Relaxed structures from a DFT study of these cases:
- MoCl5 adsorbed on a full inhibitor layer of butylphosphonic acid (bound by BuPO3H2 → PC4H10O3* + ½ H2; 5.6 per nm²) on bare TiN(100)
- the reaction MoCl5 → MoCl4* + Cl* at a full inhibitor layer of butylphosphonic acid (bound by BuPO3H2 → PC4H10O3* + ½ H2; 5.6 per nm²) on bare TiN(100)
- the reaction [C4H9O3P]H* + MoCl5 → [C4H9O3P]MoCl4* + HCl at a full inhibitor layer of butylphosphonic acid (bound by BuPO3H2 → PC4H10O3* + ½ H2; 5.6 per nm²) on bare TiN(100)
- MoCl5 adsorbed on a full inhibitor layer of butylphosphonic acid (bound by BuPO3H2 → PC4H10O3* + ½ H2; 5.6 per nm²), less one molecule per cell, on bare TiN(100)
- the reaction MoCl5 → MoCl4* + Cl* at a full inhibitor layer of butylphosphonic acid (bound by BuPO3H2 → PC4H10O3* + ½ H2; 5.6 per nm²), less one molecule per cell, on bare TiN(100)
- the reaction [C4H9O3P]H* + MoCl5 → [C4H9O3P]MoCl4* + HCl at a full inhibitor layer of butylphosphonic acid (bound by BuPO3H2 → PC4H10O3* + ½ H2; 5.6 per nm²), less one molecule per cell, on bare TiN(100)

They can include metastable forms and reference structures, such as a clean host or a free molecule. Learned potentials proposed many of the starting structures, and made any amorphous part.

A slab (C36Cl5H90MoN80O27P9Ti80, net moment 1.9 μB), relaxed in r2SCAN+rVV10 with the first 80 atoms held:
328
Lattice="13.3585 0 0 0 13.3585 0 0 0 30" pbc="T T F"
N 0 0 6
N 6.679 0 6
Ti 4.676 0.668 6
Ti 11.355 0.668 6
N 2.672 1.336 6
N 9.351 1.336 6
Ti 0.668 2.004 6
Ti 7.347 2.004 6
N 5.343 2.672 6
N 12.023 2.672 6
Ti 3.34 3.34 6
Ti 10.019 3.34 6
N 1.336 4.008 6
N 8.015 4.008 6
Ti 6.011 4.676 6
Ti 12.691 4.676 6
N 4.008 5.343 6
N 10.687 5.343 6
Ti 2.004 6.011 6
Ti 8.683 6.011 6
N 0 6.679 6
N 6.679 6.679 6
Ti 4.676 7.347 6
Ti 11.355 7.347 6
N 2.672 8.015 6
N 9.351 8.015 6
Ti 0.668 8.683 6
Ti 7.347 8.683 6
N 5.343 9.351 6
N 12.023 9.351 6
Ti 3.34 10.019 6
Ti 10.019 10.019 6
N 1.336 10.687 6
N 8.015 10.687 6
Ti 6.011 11.355 6
Ti 12.691 11.355 6
N 4.008 12.023 6
N 10.687 12.023 6
Ti 2.004 12.691 6
Ti 8.683 12.691 6
Ti 0 0 8.112
Ti 6.679 0 8.112
N 4.676 0.668 8.112
N 11.355 0.668 8.112
Ti 2.672 1.336 8.112
Ti 9.351 1.336 8.112
N 0.668 2.004 8.112
N 7.347 2.004 8.112
Ti 5.343 2.672 8.112
Ti 12.023 2.672 8.112
N 3.34 3.34 8.112
N 10.019 3.34 8.112
Ti 1.336 4.008 8.112
Ti 8.015 4.008 8.112
N 6.011 4.676 8.112
N 12.691 4.676 8.112
Ti 4.008 5.343 8.112
Ti 10.687 5.343 8.112
N 2.004 6.011 8.112
N 8.683 6.011 8.112
Ti 0 6.679 8.112
Ti 6.679 6.679 8.112
N 4.676 7.347 8.112
N 11.355 7.347 8.112
Ti 2.672 8.015 8.112
Ti 9.351 8.015 8.112
N 0.668 8.683 8.112
N 7.347 8.683 8.112
Ti 5.343 9.351 8.112
Ti 12.023 9.351 8.112
N 3.34 10.019 8.112
N 10.019 10.019 8.112
Ti 1.336 10.687 8.112
Ti 8.015 10.687 8.112
N 6.011 11.355 8.112
N 12.691 11.355 8.112
Ti 4.008 12.023 8.112
Ti 10.687 12.023 8.112
N 2.004 12.691 8.112
N 8.683 12.691 8.112
Ti 4.677 0.676 10.232
Ti 11.354 0.663 10.225
Ti 0.666 2.009 10.23
Ti 7.352 2.007 10.224
Ti 3.338 3.336 10.226
Ti 10.02 3.34 10.223
Ti 6.002 4.656 10.222
Ti 12.685 4.674 10.226
Ti 1.994 6.014 10.234
Ti 8.695 5.983 10.212
N 6.68 6.679 10.234
Ti 11.377 7.344 10.221
Ti 4.656 7.35 10.216
N 9.351 8.014 10.235
Ti 0.677 8.683 10.225
Ti 7.333 8.71 10.215
Ti 3.349 10.021 10.234
Ti 10.026 10.038 10.213
Ti 6.014 11.351 10.222
Ti 12.693 11.359 10.226
Ti 2.007 12.69 10.224
Ti 8.679 12.686 10.228
N 0.003 0.003 10.259
N 6.679 0 10.259
N 2.671 1.336 10.261
N 9.351 1.334 10.262
N 5.344 2.669 10.261
N 12.021 2.67 10.262
N 1.334 4.01 10.261
N 8.014 4.004 10.253
N 4.002 5.343 10.251
N 10.69 5.344 10.253
N 0.003 6.679 10.263
N 2.67 8.017 10.263
N 5.34 9.35 10.257
N 12.027 9.353 10.253
N 1.34 10.687 10.26
N 8.017 10.689 10.261
N 4.012 12.025 10.262
N 10.687 12.027 10.258
Ti 6.683 6.677 12.211
Ti 9.346 8.011 12.211
N 11.36 0.648 12.284
N 4.669 0.69 12.304
N 0.655 2.025 12.302
N 7.355 1.99 12.289
N 3.346 3.328 12.293
N 10.008 3.356 12.291
N 6.004 4.7 12.303
N 12.692 4.661 12.29
Ti 4 5.343 12.349
N 1.993 6.032 12.319
N 8.676 6.026 12.333
N 4.69 7.323 12.281
N 11.332 7.368 12.298
N 0.675 8.666 12.287
N 7.359 8.665 12.337
N 3.344 10.033 12.322
N 10.027 9.99 12.273
N 6.024 11.328 12.28
N 12.685 11.374 12.298
N 2.015 12.676 12.285
N 8.675 12.703 12.301
Ti 6.692 0 12.385
Ti 13.356 0.002 12.37
Ti 2.682 1.344 12.393
Ti 9.346 1.342 12.381
Ti 5.354 2.685 12.382
Ti 12.023 2.674 12.403
Ti 1.326 4.017 12.372
Ti 8.023 4.023 12.391
Ti 10.669 5.346 12.371
Ti 13.351 6.685 12.408
Ti 2.681 8.017 12.383
Ti 5.366 9.337 12.396
Ti 12.026 9.359 12.353
Ti 1.349 10.687 12.386
Ti 8.008 10.661 12.415
Ti 4.009 12.022 12.373
Ti 10.685 12.018 12.398
O 7.88 3.934 14.344
O 1.161 10.568 14.344
O 10.494 11.849 14.341
O 6.51 13.235 14.332
O 0.198 0.111 14.428
O 2.472 1.236 14.35
O 9.531 1.433 14.424
O 11.815 2.534 14.351
O 1.511 4.135 14.438
O 3.809 5.221 14.387
O 10.822 5.391 14.404
O 13.071 6.601 14.365
O 5.252 9.141 14.369
O 12.232 9.477 14.407
O 8.229 10.686 14.387
O 4.219 12.138 14.419
O 5.582 2.834 14.451
O 2.935 8.085 14.453
H 5.166 5.186 15.134
H 11.505 8.374 15.138
P 1.293 0.845 15.234
P 10.639 2.135 15.244
P 6.656 3.657 15.212
P 11.829 6.253 15.19
P 4.041 8.824 15.243
P 13.33 10.196 15.221
H 3.616 10.938 15.226
P 9.296 11.427 15.2
P 5.326 12.866 15.22
H 8.86 0.168 15.253
H 4.977 1.626 15.284
H 0.818 2.933 15.304
H 10.147 4.213 15.349
P 2.59 4.856 15.259
H 2.249 6.968 15.301
H 12.918 12.293 15.273
O 6.032 5.038 15.622
O 11.083 7.574 15.589
O 3.459 10.149 15.827
O 8.718 12.735 15.838
O 4.774 0.824 15.852
O 0.715 2.14 15.897
O 10.102 3.423 15.95
O 2.043 6.175 15.887
O 12.765 11.5 15.868
H 11.3 0.104 16.235
H 7.535 1.842 16.328
H 3.249 2.862 16.321
H 0.575 8.183 16.301
H 9.956 9.431 16.274
H 6.012 10.874 16.265
H 1.97 12.212 16.304
H 12.424 4.388 16.514
H 4.724 6.885 16.453
C 11.147 1.117 16.615
C 0.471 9.222 16.626
C 9.796 10.458 16.608
C 5.835 11.893 16.621
C 1.827 13.243 16.64
C 7.188 2.818 16.69
C 3.123 3.893 16.661
C 12.348 5.463 16.709
C 4.564 7.935 16.704
H 2.819 0.283 16.87
H 12.127 1.508 16.898
H 4.122 4.271 16.905
H 0.011 5.827 16.851
H 5.559 8.34 16.928
H 1.478 9.583 16.854
H 10.767 10.865 16.899
H 6.812 12.304 16.88
H 8.084 3.354 17.01
H 7.897 10.001 17.546
H 9.242 0.716 17.569
H 5.264 2.272 17.551
H 3.94 11.526 17.616
H 1.229 3.672 17.716
H 2.671 7.647 17.706
H 11.958 8.916 17.683
H 13.306 12.918 17.676
C 10.219 1.116 17.833
C 8.844 10.483 17.807
C 6.234 2.645 17.874
C 2.262 3.959 17.928
H 10.509 5.379 17.879
C 3.651 8.075 17.926
C 12.949 9.334 17.874
C 4.923 11.932 17.851
C 0.945 13.301 17.891
C 11.529 5.765 17.969
H 11.434 6.847 18.074
H 3.493 9.137 18.141
H 12.803 10.39 18.125
H 8.612 11.521 18.066
H 0.828 0.985 18.208
H 10.063 2.14 18.173
H 4.78 12.972 18.156
H 7.066 0.724 18.325
H 2.243 4.991 18.295
H 6.074 3.611 18.361
H 2.903 2.024 18.605
H 12.189 3.085 18.628
H 10.999 12.624 18.6
H 5.753 10.124 18.659
H 1.716 11.46 18.684
Cl 7.649 5.997 18.759
H 0.418 7.574 18.785
H 9.672 8.745 18.783
C 6.836 1.652 18.868
H 4.477 6.343 18.901
C 10.808 0.284 18.966
C 2.851 3.048 19
C 9.458 9.793 19.021
C 5.537 11.144 19.001
C 1.56 12.492 19.027
C 4.237 7.383 19.148
C 0.236 8.621 19.055
H 11.785 0.695 19.241
H 7.798 2.041 19.219
H 3.88 3.355 19.198
C 12.194 5.184 19.221
H 13.28 5.314 19.153
H 1.223 9.06 19.233
H 10.423 10.265 19.241
H 6.506 11.584 19.256
H 2.555 12.888 19.253
H 5.197 7.848 19.406
C 11.856 3.721 19.455
H 10.775 3.604 19.567
H 4.963 1 19.759
H 8.93 13.177 19.948
H 3.69 10.636 20.02
C 5.958 1.334 20.068
H 11.86 5.755 20.086
H 2.374 6.889 20.146
H 7.623 9.339 20.085
H 13.079 12.069 20.099
C 9.912 0.233 20.193
H 1.05 2.703 20.161
H 11.783 8.227 20.191
C 4.661 11.084 20.243
C 2.07 3.065 20.302
C 12.763 8.688 20.326
C 8.569 9.859 20.253
C 0.711 12.491 20.289
H 12.316 3.349 20.371
C 3.31 7.417 20.353
H 8.343 10.894 20.522
H 9.752 1.233 20.605
H 3.055 8.443 20.634
H 12.604 9.724 20.636
H 0.571 0.148 20.668
H 6.404 0.542 20.673
H 5.829 2.21 20.703
H 2.016 4.078 20.71
H 4.482 12.081 20.651
Cl 5.438 4.716 20.909
Mo 7.613 5.686 21.023
H 5.132 10.482 21.022
H 10.348 12.971 20.978
H 2.554 2.438 21.054
H 13.26 8.169 21.147
H 9.049 9.38 21.106
H 1.179 11.902 21.079
Cl 9.758 6.665 21.217
H 3.781 6.939 21.211
Cl 8.425 3.725 21.812
Cl 6.759 7.306 22.348

A slab (C36H90N80O27P9Ti80), relaxed in r2SCAN+rVV10 with the first 80 atoms held:
322
Lattice="13.3585 0 0 0 13.3585 0 0 0 30" pbc="T T F"
N 0 0 6
N 6.679 0 6
Ti 4.676 0.668 6
Ti 11.355 0.668 6
N 2.672 1.336 6
N 9.351 1.336 6
Ti 0.668 2.004 6
Ti 7.347 2.004 6
N 5.343 2.672 6
N 12.023 2.672 6
Ti 3.34 3.34 6
Ti 10.019 3.34 6
N 1.336 4.008 6
N 8.015 4.008 6
Ti 6.011 4.676 6
Ti 12.691 4.676 6
N 4.008 5.343 6
N 10.687 5.343 6
Ti 2.004 6.011 6
Ti 8.683 6.011 6
N 0 6.679 6
N 6.679 6.679 6
Ti 4.676 7.347 6
Ti 11.355 7.347 6
N 2.672 8.015 6
N 9.351 8.015 6
Ti 0.668 8.683 6
Ti 7.347 8.683 6
N 5.343 9.351 6
N 12.023 9.351 6
Ti 3.34 10.019 6
Ti 10.019 10.019 6
N 1.336 10.687 6
N 8.015 10.687 6
Ti 6.011 11.355 6
Ti 12.691 11.355 6
N 4.008 12.023 6
N 10.687 12.023 6
Ti 2.004 12.691 6
Ti 8.683 12.691 6
Ti 0 0 8.112
Ti 6.679 0 8.112
N 4.676 0.668 8.112
N 11.355 0.668 8.112
Ti 2.672 1.336 8.112
Ti 9.351 1.336 8.112
N 0.668 2.004 8.112
N 7.347 2.004 8.112
Ti 5.343 2.672 8.112
Ti 12.023 2.672 8.112
N 3.34 3.34 8.112
N 10.019 3.34 8.112
Ti 1.336 4.008 8.112
Ti 8.015 4.008 8.112
N 6.011 4.676 8.112
N 12.691 4.676 8.112
Ti 4.008 5.343 8.112
Ti 10.687 5.343 8.112
N 2.004 6.011 8.112
N 8.683 6.011 8.112
Ti 0 6.679 8.112
Ti 6.679 6.679 8.112
N 4.676 7.347 8.112
N 11.355 7.347 8.112
Ti 2.672 8.015 8.112
Ti 9.351 8.015 8.112
N 0.668 8.683 8.112
N 7.347 8.683 8.112
Ti 5.343 9.351 8.112
Ti 12.023 9.351 8.112
N 3.34 10.019 8.112
N 10.019 10.019 8.112
Ti 1.336 10.687 8.112
Ti 8.015 10.687 8.112
N 6.011 11.355 8.112
N 12.691 11.355 8.112
Ti 4.008 12.023 8.112
Ti 10.687 12.023 8.112
N 2.004 12.691 8.112
N 8.683 12.691 8.112
Ti 4.673 0.674 10.233
Ti 11.359 0.661 10.225
Ti 0.668 2.008 10.228
Ti 7.352 2.006 10.223
Ti 3.336 3.336 10.226
Ti 10.021 3.341 10.224
N 8.013 4.004 10.248
Ti 5.998 4.658 10.221
Ti 12.687 4.676 10.228
N 10.691 5.346 10.247
Ti 1.993 6.017 10.24
Ti 8.696 5.985 10.21
N 6.678 6.679 10.231
Ti 4.653 7.349 10.216
Ti 11.38 7.347 10.222
N 9.352 8.014 10.232
Ti 0.678 8.683 10.233
Ti 7.333 8.71 10.212
Ti 3.344 10.022 10.242
Ti 10.03 10.034 10.215
Ti 6.011 11.351 10.219
Ti 12.694 11.357 10.232
Ti 2.003 12.688 10.227
Ti 8.679 12.687 10.23
N 0.002 0.001 10.262
N 6.678 0 10.255
N 2.67 1.335 10.261
N 9.354 1.333 10.255
N 5.343 2.667 10.256
N 12.022 2.671 10.258
N 1.334 4.011 10.26
N 4 5.343 10.251
N 0.003 6.68 10.267
N 2.669 8.018 10.264
N 5.338 9.35 10.252
N 12.029 9.353 10.254
N 1.339 10.687 10.266
N 8.018 10.69 10.252
N 4.009 12.025 10.263
N 10.688 12.026 10.256
Ti 6.683 6.678 12.206
Ti 9.344 8.015 12.208
N 4.666 0.685 12.308
N 11.363 0.65 12.286
N 0.658 2.026 12.295
N 7.355 1.989 12.286
N 3.343 3.327 12.295
N 10.009 3.356 12.296
N 6 4.698 12.304
N 12.692 4.666 12.297
Ti 4.001 5.342 12.344
N 1.995 6.029 12.33
N 8.673 6.027 12.33
N 4.689 7.324 12.285
N 11.336 7.369 12.306
N 0.678 8.671 12.303
N 7.359 8.665 12.334
N 3.34 10.034 12.331
N 10.027 9.992 12.284
N 6.02 11.332 12.28
N 12.681 11.37 12.309
N 2.014 12.676 12.287
N 8.681 12.701 12.312
Ti 6.691 -0.001 12.369
Ti 13.349 0.002 12.396
Ti 2.679 1.341 12.393
Ti 9.352 1.339 12.356
Ti 5.348 2.677 12.36
Ti 12.026 2.678 12.378
Ti 1.33 4.019 12.363
Ti 8.018 4.021 12.363
Ti 10.671 5.353 12.351
Ti 13.351 6.681 12.405
Ti 2.68 8.02 12.378
Ti 5.367 9.339 12.373
Ti 12.029 9.35 12.353
Ti 1.339 10.692 12.397
Ti 8.009 10.668 12.376
Ti 4.011 12.02 12.368
Ti 10.681 12.01 12.359
O 7.848 3.928 14.337
O 6.503 13.241 14.338
O 0.193 0.121 14.384
O 2.48 1.232 14.367
O 9.577 1.393 14.414
O 11.844 2.558 14.366
O 3.817 5.209 14.415
O 10.804 5.447 14.396
O 13.084 6.597 14.42
O 5.263 9.154 14.365
O 12.252 9.43 14.438
O 1.128 10.625 14.397
O 8.209 10.713 14.371
O 10.511 11.818 14.436
O 5.559 2.79 14.456
O 1.504 4.121 14.452
O 2.933 8.092 14.481
O 4.221 12.119 14.462
H 8.888 0.211 15.202
P 1.276 0.808 15.205
P 10.647 2.165 15.215
P 6.649 3.59 15.196
H 10.123 4.245 15.21
H 5.167 5.116 15.187
P 11.83 6.258 15.209
H 11.522 8.371 15.2
P 4.064 8.812 15.234
P 9.234 11.45 15.213
P 5.341 12.846 15.229
H 4.951 1.586 15.323
H 0.772 2.876 15.317
P 2.587 4.834 15.259
H 2.217 6.939 15.339
P 13.305 10.209 15.254
H 3.645 10.919 15.297
H 11.842 11.76 15.308
O 6.007 4.933 15.714
O 11.135 7.578 15.706
O 10.026 3.462 15.825
O 8.686 12.792 15.808
O 4.802 0.792 15.918
O 0.7 2.091 15.919
O 2.041 6.143 15.926
O 3.516 10.12 15.898
O 12.568 11.427 15.913
H 6.062 10.844 16.248
H 7.449 1.695 16.286
H 3.226 2.821 16.308
H 4.811 6.833 16.293
H 1.9 12.151 16.277
H 11.857 0.516 16.4
H 12.739 4.456 16.429
H 0.572 8.247 16.434
H 10.238 9.676 16.451
C 7.227 2.708 16.643
C 4.665 7.859 16.629
C 5.909 11.863 16.616
C 1.825 13.19 16.604
C 11.044 1.193 16.672
C 3.126 3.852 16.656
C 12.13 5.322 16.707
C 0.553 9.311 16.689
C 9.487 10.436 16.678
H 2.843 0.186 16.782
H 10.167 0.567 16.843
H 5.67 8.257 16.813
H 1.595 9.625 16.782
H 8.54 9.894 16.782
H 6.897 12.274 16.831
H 8.188 3.164 16.882
H 4.134 4.21 16.883
H 11.148 4.918 16.957
H 5.36 2.263 17.655
H 1.272 3.561 17.733
H 2.831 7.542 17.73
H 4.071 11.497 17.71
H 0.368 6.265 17.818
H 0.021 12.879 17.753
H 12.363 2.356 17.932
C 6.349 2.657 17.888
C 2.282 3.928 17.927
C 12.667 6.029 17.945
C 3.849 7.893 17.917
H 10.819 11.587 17.932
C 5.07 11.896 17.891
C 1.011 13.321 17.891
C 11.342 1.966 17.956
H 10.679 2.832 18.025
H 12.174 9.124 17.966
C 13.175 9.565 18.006
C 9.806 11.174 17.975
H 0.856 1.021 18.122
H 12.136 6.975 18.083
H 13.028 10.64 18.142
H 9.129 12.027 18.085
H 2.191 4.971 18.247
H 4.946 12.935 18.214
H 6.211 3.672 18.281
H 3.768 8.925 18.274
H 7.156 0.776 18.531
H 4.577 5.997 18.619
H 3.03 2.07 18.701
H 5.907 10.07 18.657
H 1.865 11.591 18.839
C 6.992 1.775 18.956
C 2.919 3.107 19.042
H 12.996 4.204 19.027
C 4.486 7.023 18.996
C 5.738 11.097 19.005
H 11.791 0.224 19.141
H 0.755 7.946 19.074
H 10.343 9.424 19.115
C 1.716 12.653 19.065
H 10.109 0.697 19.165
C 11.131 1.095 19.189
H 7.988 2.167 19.198
H 3.935 3.475 19.219
H 11.396 4.872 19.225
C 12.457 5.144 19.172
H 5.511 7.368 19.18
C 0.579 9.015 19.207
H 1.573 9.476 19.24
H 8.65 9.854 19.211
C 9.661 10.276 19.199
H 6.733 11.517 19.203
H 2.72 13.078 19.168
H 5.168 1.251 20.003
H 2.676 6.666 20.128
H 3.933 10.64 20.117
C 6.155 1.666 20.222
H 1.114 2.782 20.196
C 2.134 3.147 20.343
C 3.694 7.028 20.295
C 4.92 11.078 20.289
H 13.311 12.405 20.304
C 0.965 12.809 20.378
C 11.352 1.842 20.495
C 12.874 5.769 20.492
H 0.563 6.081 20.477
H 12.209 8.842 20.505
C 13.218 9.26 20.524
C 9.92 11.03 20.495
H 10.918 11.475 20.497
H 12.364 2.249 20.554
H 10.658 2.682 20.588
H 9.2 11.844 20.621
H 0.873 0.504 20.653
H 6.002 2.648 20.679
H 2.064 4.167 20.729
H 12.273 6.65 20.72
H 3.618 8.039 20.705
H 13.123 10.326 20.729
H 4.767 12.09 20.671
H 6.631 1.023 20.965
H 2.602 2.528 21.112
H 4.155 6.392 21.053
H 5.413 10.496 21.071
H 1.472 12.292 21.195
H 12.755 5.06 21.315
H 11.206 1.189 21.358
H 0.392 8.804 21.362
H 9.844 10.377 21.367

A slab (C36Cl5H90MoN80O27P9Ti80, net moment 2.5 μB), relaxed in r2SCAN+rVV10 with the first 80 atoms held:
328
Lattice="13.3585 0 0 0 13.3585 0 0 0 30" pbc="T T F"
N 0 0 6
N 6.679 0 6
Ti 4.676 0.668 6
Ti 11.355 0.668 6
N 2.672 1.336 6
N 9.351 1.336 6
Ti 0.668 2.004 6
Ti 7.347 2.004 6
N 5.343 2.672 6
N 12.023 2.672 6
Ti 3.34 3.34 6
Ti 10.019 3.34 6
N 1.336 4.008 6
N 8.015 4.008 6
Ti 6.011 4.676 6
Ti 12.691 4.676 6
N 4.008 5.343 6
N 10.687 5.343 6
Ti 2.004 6.011 6
Ti 8.683 6.011 6
N 0 6.679 6
N 6.679 6.679 6
Ti 4.676 7.347 6
Ti 11.355 7.347 6
N 2.672 8.015 6
N 9.351 8.015 6
Ti 0.668 8.683 6
Ti 7.347 8.683 6
N 5.343 9.351 6
N 12.023 9.351 6
Ti 3.34 10.019 6
Ti 10.019 10.019 6
N 1.336 10.687 6
N 8.015 10.687 6
Ti 6.011 11.355 6
Ti 12.691 11.355 6
N 4.008 12.023 6
N 10.687 12.023 6
Ti 2.004 12.691 6
Ti 8.683 12.691 6
Ti 0 0 8.112
Ti 6.679 0 8.112
N 4.676 0.668 8.112
N 11.355 0.668 8.112
Ti 2.672 1.336 8.112
Ti 9.351 1.336 8.112
N 0.668 2.004 8.112
N 7.347 2.004 8.112
Ti 5.343 2.672 8.112
Ti 12.023 2.672 8.112
N 3.34 3.34 8.112
N 10.019 3.34 8.112
Ti 1.336 4.008 8.112
Ti 8.015 4.008 8.112
N 6.011 4.676 8.112
N 12.691 4.676 8.112
Ti 4.008 5.343 8.112
Ti 10.687 5.343 8.112
N 2.004 6.011 8.112
N 8.683 6.011 8.112
Ti 0 6.679 8.112
Ti 6.679 6.679 8.112
N 4.676 7.347 8.112
N 11.355 7.347 8.112
Ti 2.672 8.015 8.112
Ti 9.351 8.015 8.112
N 0.668 8.683 8.112
N 7.347 8.683 8.112
Ti 5.343 9.351 8.112
Ti 12.023 9.351 8.112
N 3.34 10.019 8.112
N 10.019 10.019 8.112
Ti 1.336 10.687 8.112
Ti 8.015 10.687 8.112
N 6.011 11.355 8.112
N 12.691 11.355 8.112
Ti 4.008 12.023 8.112
Ti 10.687 12.023 8.112
N 2.004 12.691 8.112
N 8.683 12.691 8.112
Ti 4.677 0.678 10.228
Ti 11.359 0.666 10.218
Ti 0.669 2.009 10.226
Ti 7.352 2.003 10.217
Ti 3.34 3.337 10.222
Ti 10.02 3.343 10.222
N 8.015 4.007 10.248
Ti 6.002 4.659 10.224
Ti 12.687 4.677 10.228
Ti 1.997 6.017 10.236
Ti 8.705 6.003 10.21
N 6.679 6.68 10.236
Ti 4.654 7.355 10.214
Ti 11.354 7.357 10.238
Ti 0.672 8.68 10.233
Ti 7.352 8.707 10.208
Ti 3.338 10.02 10.227
Ti 10.023 10.011 10.227
Ti 6.011 11.35 10.217
Ti 12.691 11.35 10.227
Ti 2.007 12.685 10.223
Ti 8.682 12.687 10.221
N 0.004 0 10.256
N 6.679 0 10.254
N 2.672 1.334 10.257
N 9.354 1.336 10.255
N 5.345 2.67 10.256
N 12.023 2.672 10.258
N 1.335 4.012 10.256
N 4.004 5.344 10.25
N 10.694 5.347 10.257
N 13.354 6.68 10.268
N 2.667 8.017 10.266
N 9.348 8.013 10.262
N 12.025 9.349 10.273
N 5.341 9.351 10.253
N 1.336 10.685 10.262
N 8.02 10.692 10.261
N 4.012 12.025 10.26
N 10.688 12.021 10.256
Ti 6.681 6.674 12.218
N 4.673 0.688 12.301
N 11.365 0.652 12.278
N 0.66 2.021 12.3
N 7.356 1.99 12.278
N 3.35 3.328 12.288
N 10.009 3.356 12.292
N 6.003 4.701 12.307
N 12.699 4.663 12.293
Ti 3.994 5.347 12.347
N 1.992 6.029 12.322
N 8.676 5.993 12.275
N 4.69 7.326 12.277
N 11.336 7.366 12.328
N 0.677 8.664 12.29
N 7.327 8.694 12.269
N 3.342 10.037 12.302
N 10.023 9.992 12.287
N 6.022 11.334 12.275
N 12.686 11.374 12.294
N 2.016 12.672 12.281
N 8.677 12.712 12.278
Ti 0.005 0.009 12.362
Ti 6.689 0.007 12.378
Ti 2.688 1.34 12.382
Ti 9.347 1.338 12.365
Ti 5.352 2.688 12.372
Ti 12.025 2.673 12.389
Ti 1.332 4.004 12.356
Ti 8.024 4.021 12.379
Ti 10.683 5.348 12.377
Ti -0.001 6.68 12.388
Ti 2.682 8.013 12.422
Ti 9.323 8.007 12.386
Ti 5.369 9.342 12.397
Ti 12.009 9.341 12.434
Ti 1.344 10.687 12.402
Ti 8.005 10.683 12.414
Ti 4.011 12.024 12.371
Ti 10.7 12.029 12.383
O 2.5 1.205 14.343
O 7.866 3.93 14.33
O 10.505 11.918 14.322
O 6.528 13.231 14.331
O 0.21 0.101 14.417
O 9.545 1.399 14.41
O 11.811 2.554 14.352
O 5.577 2.815 14.448
O 1.537 4.071 14.419
O 3.782 5.251 14.405
O 10.892 5.404 14.398
O 2.943 8.105 14.395
O 5.258 9.157 14.351
O 12.256 9.455 14.397
O 1.174 10.563 14.354
O 8.21 10.817 14.372
O 4.236 12.121 14.425
O 13.148 6.569 14.471
Cl 8.688 7.787 14.726
H 5.151 5.173 15.115
P 1.317 0.814 15.219
P 10.626 2.142 15.219
P 6.646 3.649 15.198
P 4.041 8.791 15.209
P 13.326 10.174 15.219
P 9.317 11.483 15.185
H 12.901 12.271 15.248
P 5.349 12.841 15.217
H 8.861 0.199 15.315
H 4.991 1.595 15.292
H 0.87 2.893 15.268
H 9.998 4.192 15.275
P 2.576 4.83 15.259
P 11.921 6.118 15.289
H 1.139 6.41 15.316
H 3.612 10.892 15.265
O 6.01 5.02 15.612
H 10.346 7.55 15.566
O 4.804 0.796 15.871
O 0.753 2.115 15.884
O 9.995 3.413 15.881
O 1.87 6.06 15.909
O 3.486 10.102 15.863
O 12.755 11.49 15.852
O 8.775 12.767 15.912
O 11.234 7.334 15.986
H 10.302 9.567 16.11
H 6.062 10.846 16.247
H 11.328 0.172 16.293
H 7.529 1.842 16.335
H 3.357 2.876 16.287
H 4.775 6.821 16.307
H 1.964 12.173 16.3
H 13.095 4.338 16.361
H 0.63 8.219 16.402
C 9.886 10.481 16.534
C 11.172 1.199 16.633
C 4.602 7.849 16.621
C 5.878 11.862 16.61
C 1.849 13.211 16.624
C 7.186 2.824 16.684
C 3.186 3.893 16.655
C 12.352 5.071 16.674
C 0.505 9.27 16.668
H 2.851 0.234 16.837
H 11.43 4.513 16.839
H 5.598 8.252 16.843
H 12.156 1.611 16.869
H 4.172 4.307 16.882
H 1.508 9.664 16.855
H 10.729 11.046 16.941
H 6.852 12.284 16.863
H 8.078 3.367 17
H 8.06 9.565 17.241
H 5.265 2.286 17.543
H 9.262 0.932 17.624
H 2.725 7.497 17.628
C 8.87 10.191 17.63
H 3.993 11.47 17.611
H 1.327 3.551 17.716
H 13.347 12.899 17.69
H 12.056 8.897 17.782
C 4.973 11.886 17.843
C 10.277 1.235 17.875
C 6.229 2.673 17.865
C 2.342 3.885 17.931
C 3.714 7.896 17.865
C 12.997 9.431 17.921
C 0.982 13.307 17.882
C 12.715 5.73 18.006
H 0.409 6.022 18.011
H 8.424 11.13 17.974
H 12.124 6.638 18.147
H 12.746 10.487 18.061
H 0.851 1 18.159
Cl 7.843 6.35 18.245
H 3.57 8.935 18.179
H 4.817 12.923 18.151
H 10.219 2.259 18.257
H 6.065 3.653 18.322
H 2.271 4.903 18.324
H 7.098 0.783 18.374
H 3.088 1.971 18.547
H 9.924 8.525 18.484
H 10.993 12.675 18.522
H 5.832 10.09 18.648
H 4.549 6.079 18.682
H 1.826 11.522 18.714
C 9.54 9.497 18.809
C 6.823 1.711 18.894
C 10.819 0.309 18.959
C 2.968 2.973 18.98
H 12.892 3.802 18.953
C 4.31 7.095 19.019
H 0.674 7.896 19.024
C 5.587 11.101 18.997
C 1.626 12.551 19.036
H 10.405 10.088 19.13
H 3.977 3.328 19.205
H 11.339 4.586 19.182
C 12.42 4.77 19.157
C 0.339 8.925 19.178
H 11.799 0.671 19.286
H 7.757 2.134 19.277
H 5.275 7.553 19.292
H 1.248 9.512 19.349
H 6.541 11.564 19.275
H 2.605 12.991 19.254
H 7.684 8.807 19.647
H 4.961 0.942 19.712
H 8.921 13.125 19.857
H 2.437 6.611 19.978
C 8.607 9.309 19.987
H 3.732 10.538 19.97
C 5.904 1.371 20.059
H 1.149 2.559 20.098
H 13.153 12.098 20.1
C 9.89 0.176 20.157
C 3.404 7.051 20.237
C 4.684 11.016 20.218
C 2.177 2.885 20.274
H 11.908 8.374 20.276
C 0.775 12.538 20.296
C 12.803 8.987 20.409
H 8.259 10.25 20.418
C 12.875 5.298 20.507
H 0.587 5.516 20.506
Mo 7.475 6.652 20.531
H 9.706 1.145 20.627
H 3.216 8.055 20.625
H 12.475 10.009 20.61
H 4.461 12.009 20.615
H 0.613 0.192 20.673
H 6.376 0.643 20.723
H 5.666 2.253 20.653
H 2.137 3.854 20.775
H 12.348 6.217 20.761
H 9.083 8.748 20.795
H 10.314 12.872 20.915
H 2.64 2.177 20.965
Cl 6.347 4.724 20.967
H 3.845 6.46 21.04
H 5.151 10.43 21.012
H 1.25 11.958 21.09
H 12.683 4.577 21.303
H 13.324 8.625 21.297
Cl 9.528 6.134 21.357
Cl 6.352 7.975 22.063
